Relaxed structures from a DFT study of XeF2 adsorbed on bare α-Al2O3(0001)

They can include metastable forms and reference structures, such as a clean host or a free molecule. Learned potentials proposed many of the starting structures, and made any amorphous part.

A slab (Al56F2O84Xe), relaxed in r2SCAN+rVV10 with the first 35 atoms held:
143
Lattice="12.5758 0 0 -6.2879 10.891 0 0 0 28" pbc="T T F"
Al 0.001 0 5
Al 8.085 1.556 5
Al 3.594 3.112 5
Al -0.897 4.668 5
Al 7.187 6.224 5
Al 2.696 7.78 5
Al -1.796 9.335 5
O 11.002 0.59 5.137
O 1.299 1.069 5.137
O 3.871 1.453 5.137
O 6.511 2.146 5.137
O 9.383 2.625 5.137
O -0.621 3.009 5.137
O 2.019 3.702 5.137
O 4.892 4.181 5.137
O 7.464 4.565 5.137
O -2.472 5.258 5.137
O 0.401 5.737 5.137
O 2.972 6.121 5.137
O 5.612 6.814 5.137
O -4.091 7.293 5.137
O -1.519 7.677 5.137
O 1.121 8.369 5.137
O 3.994 8.848 5.137
O 6.565 9.233 5.137
O -3.37 9.925 5.137
O -0.498 10.404 5.137
O 2.074 10.789 5.137
Al 5.391 1.038 6.002
Al 0.899 2.594 6.002
Al 8.984 4.149 6.002
Al 4.492 5.705 6.002
Al 0.001 7.261 6.002
Al -4.49 8.817 6.002
Al 3.594 10.373 6.002
Al 2.696 0.519 6.281
Al 10.779 2.076 6.284
Al 6.29 3.63 6.286
Al 1.797 5.186 6.285
Al -2.695 6.742 6.283
Al 5.391 8.297 6.285
Al 0.9 9.856 6.285
O 4.282 0.065 7.272
O 6.795 0.561 7.282
O 9.591 0.933 7.284
O -0.22 1.62 7.275
O 2.298 2.117 7.273
O 5.106 2.492 7.278
O 7.872 3.175 7.28
O 10.382 3.674 7.277
O 0.613 4.049 7.28
O 3.381 4.732 7.279
O 5.893 5.228 7.282
O 8.695 5.598 7.277
O -1.111 6.285 7.28
O 1.404 6.784 7.287
O 4.203 7.157 7.285
O 6.969 7.841 7.279
O -3.086 8.336 7.275
O -0.283 8.71 7.279
O 2.479 9.397 7.287
O 4.991 9.896 7.277
O -4.777 10.266 7.269
Al 0 -0.001 8.163
Al 8.084 1.561 8.179
Al 3.597 3.11 8.166
Al -0.903 4.666 8.17
Al 7.188 6.221 8.174
Al 2.698 7.78 8.178
Al -1.793 9.339 8.162
Al 5.394 1.039 8.601
Al 0.897 2.591 8.608
Al 8.982 4.148 8.591
Al 4.497 5.704 8.59
Al 0 7.26 8.585
Al -4.491 8.813 8.607
Al 3.593 10.376 8.591
O 1.11 0.951 9.431
O -0.624 3.23 9.447
O 8.298 7.178 9.443
O 6.561 9.449 9.447
O -3.177 9.822 9.432
O 8.37 0.103 9.492
O 11.174 0.483 9.475
O 3.867 1.665 9.454
O 6.696 2.038 9.471
O 9.204 2.53 9.484
O 2.21 3.592 9.451
O 4.71 4.086 9.48
O 7.472 4.768 9.483
O -2.3 5.151 9.478
O 0.218 5.642 9.482
O 2.984 6.323 9.49
O 5.787 6.704 9.479
O -1.508 7.883 9.473
O 1.292 8.253 9.494
O 3.81 8.753 9.487
O -0.677 10.3 9.467
Al 2.677 0.515 10.442
Al 10.804 2.075 10.48
Al 6.284 3.626 10.476
Al 1.789 5.156 10.487
Al -2.713 6.76 10.465
Al 5.422 8.308 10.485
Al 0.884 9.866 10.489
Al -1.819 9.353 10.743
Al 0.016 0.008 10.75
Al 8.08 1.559 10.764
Al 3.578 3.089 10.753
Al -0.896 4.658 10.755
Al 7.194 6.244 10.761
Al 2.699 7.776 10.764
O 4.088 0.005 11.583
O 6.945 0.46 11.633
O 9.614 1.138 11.629
O -0.342 1.556 11.579
O 2.384 2.003 11.557
O 5.101 2.68 11.615
O 7.683 3.081 11.635
O -2.02 3.559 11.623
O 0.624 4.183 11.575
O 3.192 4.621 11.627
O 6.07 5.123 11.628
O 8.712 5.812 11.621
O -1.301 6.2 11.624
O 1.566 6.658 11.633
O 4.228 7.359 11.63
O 6.838 7.792 11.583
O -2.981 8.26 11.556
O -0.301 8.928 11.635
O 2.291 9.301 11.636
O 5.174 9.794 11.621
O -4.746 10.403 11.552
Al 8.981 4.153 11.791
Al 4.491 5.694 11.79
Al -0.005 7.27 11.789
Al 3.596 10.369 11.795
Al 5.382 1.042 11.979
Al 0.888 2.59 12.302
Al -4.489 8.812 12.298
F 0.953 2.603 13.959
F -4.433 8.848 13.954
Xe 4.794 0.985 14.778

A slab (Al56F2O84Xe), relaxed in r2SCAN+rVV10 with the first 35 atoms held:
143
Lattice="12.5758 0 0 -6.2879 10.891 0 0 0 28" pbc="T T F"
Al 0.001 0 5
Al 8.085 1.556 5
Al 3.594 3.112 5
Al -0.897 4.668 5
Al 7.187 6.224 5
Al 2.696 7.78 5
Al -1.796 9.335 5
O 11.002 0.59 5.137
O 1.299 1.069 5.137
O 3.871 1.453 5.137
O 6.511 2.146 5.137
O 9.383 2.625 5.137
O -0.621 3.009 5.137
O 2.019 3.702 5.137
O 4.892 4.181 5.137
O 7.464 4.565 5.137
O -2.472 5.258 5.137
O 0.401 5.737 5.137
O 2.972 6.121 5.137
O 5.612 6.814 5.137
O -4.091 7.293 5.137
O -1.519 7.677 5.137
O 1.121 8.369 5.137
O 3.994 8.848 5.137
O 6.565 9.233 5.137
O -3.37 9.925 5.137
O -0.498 10.404 5.137
O 2.074 10.789 5.137
Al 5.391 1.038 6.002
Al 0.899 2.594 6.002
Al 8.984 4.149 6.002
Al 4.492 5.705 6.002
Al 0.001 7.261 6.002
Al -4.49 8.817 6.002
Al 3.594 10.373 6.002
Al 2.691 0.521 6.282
Al 10.783 2.075 6.285
Al 6.291 3.634 6.283
Al 1.795 5.187 6.285
Al -2.695 6.74 6.285
Al 5.39 8.299 6.285
Al 0.901 9.851 6.283
O 4.28 0.057 7.285
O 6.792 0.565 7.286
O 9.599 0.933 7.278
O -0.211 1.618 7.277
O 2.312 2.114 7.285
O 5.099 2.489 7.281
O 7.86 3.163 7.294
O 10.377 3.674 7.277
O 0.614 4.047 7.279
O 3.38 4.737 7.275
O 5.893 5.228 7.279
O 8.69 5.599 7.282
O -1.114 6.289 7.282
O 1.401 6.79 7.282
O 4.204 7.159 7.282
O 6.971 7.839 7.283
O -3.091 8.336 7.281
O -0.29 8.725 7.293
O 2.481 9.398 7.279
O 5 9.895 7.283
O -4.776 10.263 7.276
Al 0.008 0.004 8.177
Al 8.104 1.544 8.188
Al 3.59 3.132 8.176
Al -0.9 4.664 8.176
Al 7.183 6.22 8.179
Al 2.696 7.783 8.179
Al -1.811 9.325 8.187
Al 5.387 1.04 8.52
Al 0.897 2.594 8.613
Al 8.98 4.148 8.59
Al 4.489 5.712 8.585
Al 0.004 7.262 8.59
Al -4.497 8.811 8.579
Al 3.606 10.371 8.587
O 8.386 0.105 9.47
O 11.184 0.479 9.475
O 1.121 0.954 9.453
O 3.917 1.637 9.502
O 6.63 2.005 9.528
O 9.186 2.526 9.482
O -0.628 3.227 9.452
O 2.216 3.592 9.459
O 4.704 4.097 9.474
O 7.467 4.77 9.482
O -2.304 5.148 9.477
O 0.217 5.644 9.477
O 2.981 6.326 9.485
O 5.785 6.701 9.479
O 8.301 7.2 9.484
O -1.506 7.899 9.48
O 1.298 8.263 9.481
O 3.813 8.753 9.477
O 6.587 9.434 9.491
O -3.205 9.803 9.479
O -0.685 10.367 9.528
Al 2.671 0.522 10.468
Al 10.808 2.081 10.482
Al 6.276 3.646 10.504
Al 1.784 5.168 10.488
Al -2.69 6.735 10.479
Al 5.39 8.304 10.478
Al 0.927 9.85 10.503
Al 0.005 0.031 10.764
Al 8.112 1.553 10.786
Al 3.574 3.126 10.761
Al -0.884 4.653 10.756
Al 7.184 6.222 10.76
Al 2.697 7.771 10.759
Al -1.803 9.331 10.787
Al 5.415 1.038 11.272
O 6.98 0.44 11.601
O 9.629 1.139 11.633
O -0.375 1.555 11.6
O 2.421 2.019 11.574
O 5.097 2.688 11.603
O 7.69 3.087 11.621
O -2.017 3.562 11.625
O 0.625 4.227 11.606
O 3.189 4.637 11.644
O 6.063 5.122 11.635
O 8.705 5.809 11.625
O -1.295 6.186 11.618
O 1.576 6.666 11.628
O 4.217 7.368 11.626
O 6.779 7.742 11.624
O -2.922 8.223 11.633
O -0.272 8.908 11.622
O 2.315 9.296 11.632
O 5.181 9.792 11.624
O -4.767 10.483 11.645
O -2.199 10.886 11.6
Al -4.502 8.814 11.705
Al 8.987 4.153 11.773
Al 4.487 5.71 11.763
Al 0.002 7.252 11.781
Al 3.606 10.372 11.788
Al 0.878 2.609 12.11
F 1.189 2.433 13.86
Xe 3.079 1.293 14.262
F 4.624 0.318 14.949

A slab (Al56F2O84Xe), relaxed in r2SCAN+rVV10 with the first 35 atoms held:
143
Lattice="12.5758 0 0 -6.2879 10.891 0 0 0 28" pbc="T T F"
Al 0.001 0 5
Al 8.085 1.556 5
Al 3.594 3.112 5
Al -0.897 4.668 5
Al 7.187 6.224 5
Al 2.696 7.78 5
Al -1.796 9.335 5
O 11.002 0.59 5.137
O 1.299 1.069 5.137
O 3.871 1.453 5.137
O 6.511 2.146 5.137
O 9.383 2.625 5.137
O -0.621 3.009 5.137
O 2.019 3.702 5.137
O 4.892 4.181 5.137
O 7.464 4.565 5.137
O -2.472 5.258 5.137
O 0.401 5.737 5.137
O 2.972 6.121 5.137
O 5.612 6.814 5.137
O -4.091 7.293 5.137
O -1.519 7.677 5.137
O 1.121 8.369 5.137
O 3.994 8.848 5.137
O 6.565 9.233 5.137
O -3.37 9.925 5.137
O -0.498 10.404 5.137
O 2.074 10.789 5.137
Al 5.391 1.038 6.002
Al 0.899 2.594 6.002
Al 8.984 4.149 6.002
Al 4.492 5.705 6.002
Al 0.001 7.261 6.002
Al -4.49 8.817 6.002
Al 3.594 10.373 6.002
Al 2.695 0.519 6.283
Al 10.779 2.075 6.286
Al 6.289 3.629 6.286
Al 1.797 5.187 6.285
Al -2.694 6.743 6.282
Al 5.392 8.299 6.284
Al 0.9 9.855 6.283
O 4.278 0.067 7.272
O 6.793 0.563 7.279
O 9.594 0.935 7.282
O -0.217 1.62 7.281
O 2.297 2.119 7.28
O 5.104 2.493 7.284
O 7.872 3.174 7.282
O 10.385 3.671 7.282
O 0.611 4.043 7.28
O 3.379 4.728 7.287
O 5.893 5.226 7.285
O 8.695 5.596 7.277
O -1.114 6.284 7.277
O 1.404 6.779 7.281
O 4.205 7.156 7.282
O 6.968 7.841 7.278
O -3.092 8.339 7.268
O -0.282 8.712 7.27
O 2.484 9.399 7.277
O 4.993 9.899 7.277
O -4.779 10.271 7.277
Al -0.001 0.003 8.172
Al 8.084 1.556 8.176
Al 3.592 3.106 8.176
Al -0.898 4.665 8.172
Al 7.191 6.222 8.171
Al 2.697 7.784 8.17
Al -1.793 9.338 8.156
Al 5.391 1.037 8.603
Al 0.896 2.592 8.589
Al 8.984 4.147 8.588
Al 4.494 5.704 8.588
Al 0 7.263 8.608
Al -4.491 8.818 8.607
Al 3.593 10.375 8.59
O 8.3 7.178 9.443
O -1.528 7.897 9.43
O 1.314 8.261 9.445
O 6.56 9.451 9.444
O -3.181 9.823 9.436
O 8.368 0.102 9.479
O 11.173 0.481 9.481
O 1.115 0.974 9.474
O 3.869 1.668 9.468
O 6.693 2.04 9.474
O 9.2 2.532 9.485
O -0.611 3.216 9.483
O 2.187 3.592 9.491
O 4.707 4.088 9.494
O 7.476 4.767 9.488
O -2.296 5.151 9.475
O 0.209 5.626 9.454
O 2.984 6.326 9.483
O 5.789 6.7 9.48
O 3.816 8.754 9.48
O -0.677 10.296 9.451
Al 2.696 0.492 10.469
Al 10.782 2.075 10.477
Al 6.292 3.622 10.489
Al 1.781 5.205 10.489
Al -2.682 6.772 10.458
Al 5.415 8.307 10.472
Al 0.877 9.838 10.47
Al -1.796 9.333 10.736
Al 8.073 1.544 10.758
Al 3.594 3.099 10.763
Al -0.897 4.698 10.762
Al 7.211 6.242 10.759
Al 2.684 7.785 10.756
Al -6.273 10.876 10.757
O 6.936 0.439 11.612
O 9.599 1.14 11.628
O -0.394 1.514 11.626
O 2.462 1.99 11.632
O 5.112 2.676 11.633
O 7.687 3.073 11.638
O -2.008 3.574 11.628
O 0.618 4.26 11.63
O 3.192 4.643 11.633
O 6.082 5.127 11.633
O 8.739 5.81 11.618
O -1.243 6.274 11.565
O 1.516 6.703 11.576
O 4.223 7.362 11.626
O 6.849 7.794 11.572
O -2.981 8.258 11.553
O -0.281 8.861 11.571
O 2.29 9.309 11.621
O 5.17 9.779 11.621
O -4.749 10.411 11.566
O -2.183 10.865 11.59
Al 0.889 2.597 11.79
Al 8.986 4.145 11.791
Al 4.501 5.704 11.792
Al 3.596 10.373 11.787
Al 5.381 1.027 11.979
Al 0.01 7.285 12.303
Al -4.487 8.828 12.299
F 0.022 7.31 13.96
F -4.456 8.853 13.955
Xe 5.266 0.49 14.785

A slab (Al56F2O84Xe), relaxed in r2SCAN+rVV10 with the first 35 atoms held:
143
Lattice="12.5758 0 0 -6.2879 10.891 0 0 0 28" pbc="T T F"
Al 0.001 0 5
Al 8.085 1.556 5
Al 3.594 3.112 5
Al -0.897 4.668 5
Al 7.187 6.224 5
Al 2.696 7.78 5
Al -1.796 9.335 5
O 11.002 0.59 5.137
O 1.299 1.069 5.137
O 3.871 1.453 5.137
O 6.511 2.146 5.137
O 9.383 2.625 5.137
O -0.621 3.009 5.137
O 2.019 3.702 5.137
O 4.892 4.181 5.137
O 7.464 4.565 5.137
O -2.472 5.258 5.137
O 0.401 5.737 5.137
O 2.972 6.121 5.137
O 5.612 6.814 5.137
O -4.091 7.293 5.137
O -1.519 7.677 5.137
O 1.121 8.369 5.137
O 3.994 8.848 5.137
O 6.565 9.233 5.137
O -3.37 9.925 5.137
O -0.498 10.404 5.137
O 2.074 10.789 5.137
Al 5.391 1.038 6.002
Al 0.899 2.594 6.002
Al 8.984 4.149 6.002
Al 4.492 5.705 6.002
Al 0.001 7.261 6.002
Al -4.49 8.817 6.002
Al 3.594 10.373 6.002
Al 2.696 0.519 6.285
Al 10.78 2.075 6.282
Al 6.29 3.632 6.283
Al 1.798 5.188 6.284
Al -2.695 6.742 6.283
Al 5.389 8.298 6.286
Al 0.899 9.852 6.285
O 4.278 0.061 7.287
O 6.791 0.559 7.285
O 9.594 0.928 7.276
O -0.215 1.616 7.277
O 2.303 2.112 7.28
O 5.104 2.488 7.281
O 7.866 3.173 7.278
O 10.382 3.671 7.268
O 0.617 4.044 7.269
O 3.382 4.732 7.276
O 5.891 5.232 7.277
O 8.695 5.604 7.276
O -1.112 6.29 7.271
O 1.404 6.786 7.279
O 4.204 7.159 7.282
O 6.97 7.843 7.28
O -3.092 8.343 7.28
O -0.286 8.716 7.284
O 2.482 9.398 7.281
O 4.995 9.894 7.282
O -4.778 10.266 7.28
Al 8.089 1.554 8.17
Al 3.596 3.116 8.169
Al -0.895 4.67 8.156
Al 7.185 6.226 8.171
Al 2.694 7.78 8.175
Al -1.798 9.329 8.175
Al 6.288 10.888 8.171
Al 5.392 1.036 8.587
Al 0.899 2.596 8.607
Al 8.982 4.151 8.606
Al 4.492 5.707 8.589
Al 0.002 7.26 8.602
Al -4.493 8.815 8.588
Al 3.594 10.37 8.588
O 9.198 2.51 9.442
O -0.629 3.229 9.429
O 2.213 3.594 9.444
O 7.458 4.783 9.443
O -2.283 5.155 9.435
O 8.375 0.1 9.487
O 11.178 0.484 9.475
O 1.108 0.959 9.453
O 3.882 1.658 9.482
O 6.688 2.033 9.479
O 4.714 4.086 9.479
O 0.222 5.628 9.45
O 2.978 6.325 9.478
O 5.784 6.704 9.479
O 8.302 7.197 9.473
O -1.522 7.891 9.467
O 1.303 8.264 9.473
O 3.811 8.755 9.483
O 6.575 9.439 9.482
O -3.203 9.815 9.49
O -0.682 10.311 9.494
Al 2.679 0.537 10.488
Al 10.792 2.105 10.457
Al 6.314 3.639 10.471
Al 1.776 5.17 10.469
Al -2.694 6.716 10.468
Al 5.393 8.298 10.476
Al 0.902 9.845 10.488
Al -0.898 4.666 10.735
Al 0.001 0.03 10.761
Al 8.109 1.573 10.758
Al 3.582 3.117 10.755
Al 7.202 6.208 10.756
Al 2.683 7.768 10.757
Al -1.796 9.322 10.762
O 6.98 0.459 11.633
O 9.638 1.142 11.617
O -0.345 1.607 11.564
O 2.414 2.035 11.575
O 5.121 2.695 11.625
O 7.748 3.126 11.57
O 10.494 3.591 11.552
O 0.617 4.194 11.57
O 3.189 4.642 11.62
O 6.068 5.112 11.62
O 8.725 5.744 11.566
O -1.284 6.198 11.589
O 1.546 6.662 11.611
O 4.21 7.364 11.627
O 6.792 7.737 11.625
O -2.928 8.214 11.631
O -0.278 8.899 11.633
O 2.298 9.296 11.637
O 5.178 9.798 11.627
O -4.771 10.484 11.629
O -2.198 10.866 11.632
Al 5.399 1.036 11.791
Al 4.494 5.705 11.787
Al -4.5 8.821 11.789
Al 3.597 10.369 11.79
Al -0.008 7.25 11.979
Al 0.908 2.617 12.302
Al 8.987 4.16 12.298
F 0.92 2.643 13.959
F 9.017 4.184 13.954
Xe -0.122 6.691 14.781

A slab (Al56F2O84Xe, net moment 2 μB), relaxed in r2SCAN+rVV10 with the first 35 atoms held:
143
Lattice="12.5758 0 0 -6.2879 10.891 0 0 0 28" pbc="T T F"
Al 0.001 0 5
Al 8.085 1.556 5
Al 3.594 3.112 5
Al -0.897 4.668 5
Al 7.187 6.224 5
Al 2.696 7.78 5
Al -1.796 9.335 5
O 11.002 0.59 5.137
O 1.299 1.069 5.137
O 3.871 1.453 5.137
O 6.511 2.146 5.137
O 9.383 2.625 5.137
O -0.621 3.009 5.137
O 2.019 3.702 5.137
O 4.892 4.181 5.137
O 7.464 4.565 5.137
O -2.472 5.258 5.137
O 0.401 5.737 5.137
O 2.972 6.121 5.137
O 5.612 6.814 5.137
O -4.091 7.293 5.137
O -1.519 7.677 5.137
O 1.121 8.369 5.137
O 3.994 8.848 5.137
O 6.565 9.233 5.137
O -3.37 9.925 5.137
O -0.498 10.404 5.137
O 2.074 10.789 5.137
Al 5.391 1.038 6.002
Al 0.899 2.594 6.002
Al 8.984 4.149 6.002
Al 4.492 5.705 6.002
Al 0.001 7.261 6.002
Al -4.49 8.817 6.002
Al 3.594 10.373 6.002
Al 2.697 0.52 6.281
Al 10.779 2.076 6.285
Al 6.291 3.626 6.282
Al 1.795 5.186 6.286
Al -2.692 6.743 6.285
Al 5.39 8.301 6.28
Al 0.899 9.856 6.286
O 4.285 0.063 7.272
O 6.798 0.565 7.282
O 9.591 0.938 7.282
O -0.222 1.623 7.272
O 2.299 2.117 7.27
O 5.111 2.492 7.274
O 7.873 3.183 7.282
O 10.38 3.684 7.279
O 0.617 4.049 7.289
O 3.376 4.724 7.29
O 5.887 5.223 7.276
O 8.691 5.615 7.291
O -1.11 6.286 7.285
O 1.405 6.782 7.287
O 4.202 7.152 7.285
O 6.97 7.84 7.277
O -3.09 8.331 7.287
O -0.282 8.709 7.282
O 2.478 9.399 7.283
O 4.988 9.898 7.271
O -4.777 10.265 7.263
Al 12.572 0.003 8.161
Al 8.088 1.567 8.181
Al 3.6 3.092 8.155
Al -0.899 4.671 8.186
Al 7.166 6.22 8.153
Al 2.692 7.783 8.177
Al -1.785 9.338 8.172
Al 5.405 1.034 8.598
Al 0.879 2.586 8.608
Al 8.995 4.152 8.596
Al 4.484 5.698 8.586
Al 0.002 7.259 8.598
Al -4.487 8.847 8.591
Al 3.591 10.386 8.584
O 1.115 0.949 9.416
O 3.878 1.673 9.444
O 6.565 9.455 9.424
O -3.169 9.826 9.43
O 8.373 0.108 9.483
O 11.174 0.479 9.475
O 6.698 2.041 9.472
O 9.207 2.535 9.487
O -0.631 3.235 9.452
O 2.205 3.578 9.476
O 4.72 4.088 9.483
O 7.473 4.774 9.476
O -2.304 5.165 9.495
O 0.227 5.645 9.495
O 2.991 6.319 9.502
O 5.797 6.697 9.463
O 8.287 7.213 9.489
O -1.507 7.883 9.489
O 1.301 8.254 9.493
O 3.813 8.753 9.463
O -0.672 10.302 9.47
Al 2.685 0.506 10.389
Al 5.412 8.332 10.388
Al 10.819 2.077 10.487
Al 6.297 3.61 10.477
Al 1.786 5.164 10.53
Al -2.676 6.768 10.532
Al 0.9 9.866 10.485
Al 3.62 3.114 10.734
Al 7.207 6.179 10.735
Al 0.041 0.024 10.751
Al 8.099 1.554 10.764
Al -0.874 4.651 10.772
Al 2.719 7.781 10.763
Al -1.812 9.361 10.751
O 2.363 2.041 11.49
O 6.929 7.826 11.466
O 4.085 0.033 11.579
O 6.96 0.459 11.63
O 9.625 1.136 11.629
O -0.349 1.551 11.584
O 5.11 2.682 11.62
O 7.693 3.084 11.631
O -2.005 3.559 11.638
O 0.636 4.2 11.61
O 3.21 4.622 11.631
O 6.08 5.128 11.635
O 8.713 5.805 11.631
O -1.275 6.197 11.644
O 4.29 7.373 11.604
O -2.944 8.269 11.605
O -0.284 8.935 11.635
O 2.326 9.31 11.624
O 5.211 9.771 11.597
O -4.719 10.453 11.555
O 1.598 6.68 11.65
Al 9 4.145 11.8
Al 4.498 5.702 11.768
Al 0.018 7.277 11.795
Al 3.637 10.373 11.786
Al 5.4 1.041 11.963
Al 0.844 2.603 12.299
Al -4.422 8.893 12.292
F 1.048 2.53 13.943
F -4.587 8.801 13.935
Xe 4.888 1.02 14.791
